Relaxed crystal structures

BaSr3Ti4O12 (P4/mmm), relaxed in r2SCANh:
{"group": "P4/mmm", "cell": {"a": 3.918, "c": 15.672}, "sites": [["Ba", "1a", 0, 0, 0], ["Sr", "1b", 0, 0, 0.5], ["Sr", "2g", 0, 0, 0.2523], ["Ti", "2h", 0.5, 0.5, 0.1287], ["Ti", "2h", 0.5, 0.5, 0.3762], ["O", "1c", 0.5, 0.5, 0], ["O", "1d", 0.5, 0.5, 0.5], ["O", "2h", 0.5, 0.5, 0.2522], ["O", "4i", 0, 0.5, 0.1304], ["O", "4i", 0, 0.5, 0.3762]]}

BaSr3Zr4O12 (P4/mmm), relaxed in r2SCANh:
{"group": "P4/mmm", "cell": {"a": 4.153, "c": 16.611}, "sites": [["Ba", "1a", 0, 0, 0], ["Sr", "1b", 0, 0, 0.5], ["Sr", "2g", 0, 0, 0.2514], ["Zr", "2h", 0.5, 0.5, 0.1273], ["Zr", "2h", 0.5, 0.5, 0.3757], ["O", "1c", 0.5, 0.5, 0], ["O", "1d", 0.5, 0.5, 0.5], ["O", "2h", 0.5, 0.5, 0.2512], ["O", "4i", 0, 0.5, 0.129], ["O", "4i", 0, 0.5, 0.3757]]}

RaSr3Ti4O12 (P4/mmm), relaxed in r2SCANh:
{"group": "P4/mmm", "cell": {"a": 3.932, "c": 15.737}, "sites": [["Ra", "1a", 0, 0, 0], ["Sr", "1b", 0, 0, 0.5], ["Sr", "2g", 0, 0, 0.2539], ["Ti", "2h", 0.5, 0.5, 0.1315], ["Ti", "2h", 0.5, 0.5, 0.377], ["O", "1c", 0.5, 0.5, 0], ["O", "1d", 0.5, 0.5, 0.5], ["O", "2h", 0.5, 0.5, 0.2537], ["O", "4i", 0, 0.5, 0.1338], ["O", "4i", 0, 0.5, 0.3771]]}

BaCa3Ti4O12 (P4/mmm), relaxed in r2SCANh:
{"group": "P4/mmm", "cell": {"a": 3.879, "c": 15.506}, "sites": [["Ba", "1a", 0, 0, 0], ["Ca", "1b", 0, 0, 0.5], ["Ca", "2g", 0, 0, 0.2533], ["Ti", "2h", 0.5, 0.5, 0.1313], ["Ti", "2h", 0.5, 0.5, 0.3769], ["O", "1c", 0.5, 0.5, 0], ["O", "1d", 0.5, 0.5, 0.5], ["O", "2h", 0.5, 0.5, 0.2536], ["O", "4i", 0, 0.5, 0.1341], ["O", "4i", 0, 0.5, 0.3769]]}

RaSr3Zr4O12 (P4/mmm), relaxed in r2SCANh:
{"group": "P4/mmm", "cell": {"a": 4.163, "c": 16.654}, "sites": [["Ra", "1a", 0, 0, 0], ["Sr", "1b", 0, 0, 0.5], ["Sr", "2g", 0, 0, 0.2523], ["Zr", "2h", 0.5, 0.5, 0.1291], ["Zr", "2h", 0.5, 0.5, 0.3761], ["O", "1c", 0.5, 0.5, 0], ["O", "1d", 0.5, 0.5, 0.5], ["O", "2h", 0.5, 0.5, 0.2521], ["O", "4i", 0, 0.5, 0.1317], ["O", "4i", 0, 0.5, 0.3762]]}

RaCa3Ti4O12 (P4/mmm), relaxed in r2SCANh:
{"group": "P4/mmm", "cell": {"a": 3.894, "c": 15.575}, "sites": [["Ra", "1a", 0, 0, 0], ["Ca", "1b", 0, 0, 0.5], ["Ca", "2g", 0, 0, 0.2546], ["Ti", "2h", 0.5, 0.5, 0.1341], ["Ti", "2h", 0.5, 0.5, 0.3778], ["O", "1c", 0.5, 0.5, 0], ["O", "1d", 0.5, 0.5, 0.5], ["O", "2h", 0.5, 0.5, 0.2552], ["O", "4i", 0, 0.5, 0.1375], ["O", "4i", 0, 0.5, 0.3778]]}
